Relaxed structures: P-3m1 Ta2C(01-11) on P63/mmc K3As(0001)

5 cells of Ta2C(01-11) on 3 of K3As(0001), with [1-213] along [11-20]; the film is strained by +3.5% and −4.6% in the plane and +0.1% along its normal. The learned potential PET-MAD placed the film on the substrate, for up to three pairs of terminations. DFT then relaxed up to 6 Å on each side of the interface, with the rest of the substrate held and the rest of the film rigid, and the same atoms of each slab alone.

The interface (15 As, 25 C, 45 K and 50 Ta atoms), relaxed in r2SCAN+rVV10:
135
Lattice="5.7547 0 0 -2.8774 14.9513 0 0 0 50.4" pbc="T T F"
K 0.006 3.327 7.224
K 2.884 8.311 7.224
K 0.006 13.295 7.224
K 0.006 0.001 8.982
As 2.871 1.655 8.977
K 2.884 4.985 8.982
As -0.006 6.639 8.977
K 0.006 9.969 8.982
As 2.871 11.622 8.977
K -0.001 3.322 10.722
K 2.876 8.306 10.722
K -0.001 13.289 10.722
K 2.877 1.661 12.407
K 0 6.645 12.407
K 2.877 11.629 12.407
K 0 0 14.116
As 0 3.322 14.116
K 2.877 4.984 14.116
As 2.877 8.306 14.116
K 0 9.967 14.116
As 0 13.29 14.116
K 2.877 1.661 15.825
K 0 6.645 15.825
K 2.877 11.629 15.825
K 0 3.322 17.492
K 2.877 8.306 17.492
K 0 13.29 17.492
K 0 0 19.201
As 2.877 1.661 19.201
K 2.877 4.984 19.201
As 0 6.645 19.201
K 0 9.967 19.201
As 2.877 11.629 19.201
K 0 3.322 20.91
K 2.877 8.306 20.91
K 0 13.29 20.91
K 2.877 1.661 22.577
K 0 6.645 22.577
K 2.877 11.629 22.577
K 0 0 24.286
As 0 3.322 24.286
K 2.877 4.984 24.286
As 2.877 8.306 24.286
K 0 9.967 24.286
As 0 13.29 24.286
K 2.877 1.661 25.995
K 0 6.645 25.995
K 2.877 11.629 25.995
K 0.1 3.574 27.635
K 2.743 8.039 27.598
K -0.012 13.061 27.696
K 0.008 9.465 28.97
As -0.904 6.225 29.195
As 2.835 11.363 29.211
K 1.796 5.619 30.845
K -0.115 11.933 31.134
K 2.808 14.238 31.055
K 4.63 3.427 31.219
K 3.521 8.691 31.341
As 1.76 1.769 32.423
C 4.222 4.815 34.147
C 2.35 13.743 34.142
Ta 3.488 0.015 34.154
Ta 3.016 3.051 34.249
C 3.608 7.804 34.159
C 2.976 10.76 34.167
C 4.691 1.8 34.269
Ta 2.449 5.996 34.292
Ta 1.812 8.951 34.261
Ta 1.211 11.941 34.259
Ta -0.403 6.603 34.448
Ta 0.631 0.554 34.454
Ta 0.174 3.577 34.455
Ta -1.018 9.609 34.497
Ta -1.632 12.565 34.49
Ta 4.548 1.729 36.51
Ta 4.006 4.729 36.512
Ta 3.428 7.708 36.499
Ta 2.826 10.696 36.51
Ta 2.237 13.687 36.502
C 0.57 0.558 36.629
C 0.017 3.546 36.611
C -0.543 6.546 36.62
C -1.137 9.537 36.639
C -1.731 12.524 36.635
Ta 1.791 2.36 36.791
Ta 1.233 5.358 36.791
Ta 0.658 8.355 36.794
Ta 0.065 11.351 36.804
Ta -0.513 14.343 36.774
Ta 0.401 0.507 38.826
Ta -0.175 3.497 38.826
Ta -0.75 6.487 38.826
Ta -1.326 9.478 38.826
Ta -1.901 12.468 38.826
C 1.606 2.331 38.992
C 1.031 5.322 38.992
C 0.455 8.312 38.992
C -0.12 11.302 38.992
C -0.696 14.292 38.992
Ta 3.389 1.168 39.157
Ta 2.813 4.158 39.157
Ta 2.238 7.149 39.157
Ta 1.662 10.139 39.157
Ta 1.087 13.129 39.157
Ta 1.397 2.31 41.205
Ta 0.821 5.3 41.205
Ta 0.246 8.291 41.205
Ta -0.329 11.281 41.205
Ta -0.905 14.271 41.205
C 3.183 1.126 41.361
Ta 4.389 2.937 41.445
C 2.608 4.116 41.361
Ta 3.813 5.927 41.445
C 2.033 7.107 41.361
Ta 3.238 8.918 41.445
C 1.457 10.097 41.361
Ta 2.662 11.908 41.445
C 0.882 13.087 41.361
Ta 2.087 14.898 41.445
Ta 3.099 1.09 43.49
Ta 2.523 4.08 43.49
Ta 1.948 7.07 43.49
Ta 1.372 10.06 43.49
Ta 0.797 13.051 43.49
Ta 0.221 1.66 43.716
Ta -0.354 4.65 43.716
Ta -0.929 7.641 43.716
Ta -1.505 10.631 43.716
Ta -2.08 13.621 43.716
C 4.257 2.866 43.789
C 3.682 5.857 43.789
C 3.107 8.847 43.789
C 2.531 11.837 43.789
C 1.956 14.827 43.789

The strained slab of P-3m1 Ta2C(01-11) alone (25 C and 50 Ta atoms), relaxed in r2SCAN+rVV10:
75
Lattice="5.7547 0 0 -2.8774 14.9513 0 0 0 23.04" pbc="T T F"
C 4.519 1.626 6.688
C 3.943 4.616 6.688
C 3.368 7.606 6.688
C 2.793 10.597 6.688
C 2.217 13.587 6.688
Ta 2.772 2.814 6.774
Ta 2.197 5.804 6.774
Ta 1.621 8.795 6.774
Ta 1.046 11.785 6.773
Ta 0.47 14.775 6.773
Ta 0.493 0.427 7.008
Ta -0.083 3.417 7.008
Ta -0.658 6.408 7.008
Ta -1.234 9.398 7.008
Ta -1.809 12.388 7.008
Ta 4.345 1.552 9.028
Ta 3.769 4.542 9.028
Ta 3.194 7.532 9.028
Ta 2.618 10.523 9.028
Ta 2.043 13.513 9.028
C 0.371 0.388 9.164
C -0.204 3.378 9.164
C -0.78 6.368 9.164
C -1.355 9.358 9.164
C -1.931 12.349 9.164
Ta 1.581 2.202 9.328
Ta 1.006 5.193 9.328
Ta 0.43 8.183 9.328
Ta -0.145 11.173 9.328
Ta -0.721 14.164 9.328
Ta 0.183 0.334 11.357
Ta -0.393 3.324 11.357
Ta -0.968 6.315 11.357
Ta -1.544 9.305 11.357
Ta -2.119 12.295 11.357
C 1.388 2.158 11.523
C 0.813 5.149 11.523
C 0.237 8.139 11.523
C -0.338 11.129 11.523
C -0.914 14.119 11.523
Ta 3.171 0.995 11.688
Ta 2.595 3.985 11.688
Ta 2.02 6.976 11.688
Ta 1.444 9.966 11.688
Ta 0.869 12.956 11.688
Ta 1.179 2.137 13.736
Ta 0.603 5.127 13.736
Ta 0.028 8.118 13.736
Ta -0.548 11.108 13.736
Ta -1.123 14.098 13.736
C 2.965 0.953 13.892
C 2.39 3.943 13.892
C 1.815 6.934 13.892
C 1.239 9.924 13.892
C 0.663 12.914 13.892
Ta 4.171 2.764 13.976
Ta 3.595 5.754 13.976
Ta 3.02 8.745 13.976
Ta 2.444 11.735 13.976
Ta 1.869 14.725 13.976
Ta 2.881 0.917 16.021
Ta 2.305 3.907 16.021
Ta 1.73 6.897 16.021
Ta 1.154 9.888 16.021
Ta 0.579 12.878 16.021
Ta 0.004 1.487 16.247
Ta -0.572 4.477 16.247
Ta -1.147 7.468 16.247
Ta -1.723 10.458 16.247
Ta -2.298 13.448 16.247
C 4.039 2.693 16.32
C 3.464 5.684 16.32
C 2.889 8.674 16.32
C 2.313 11.664 16.32
C 1.738 14.654 16.32
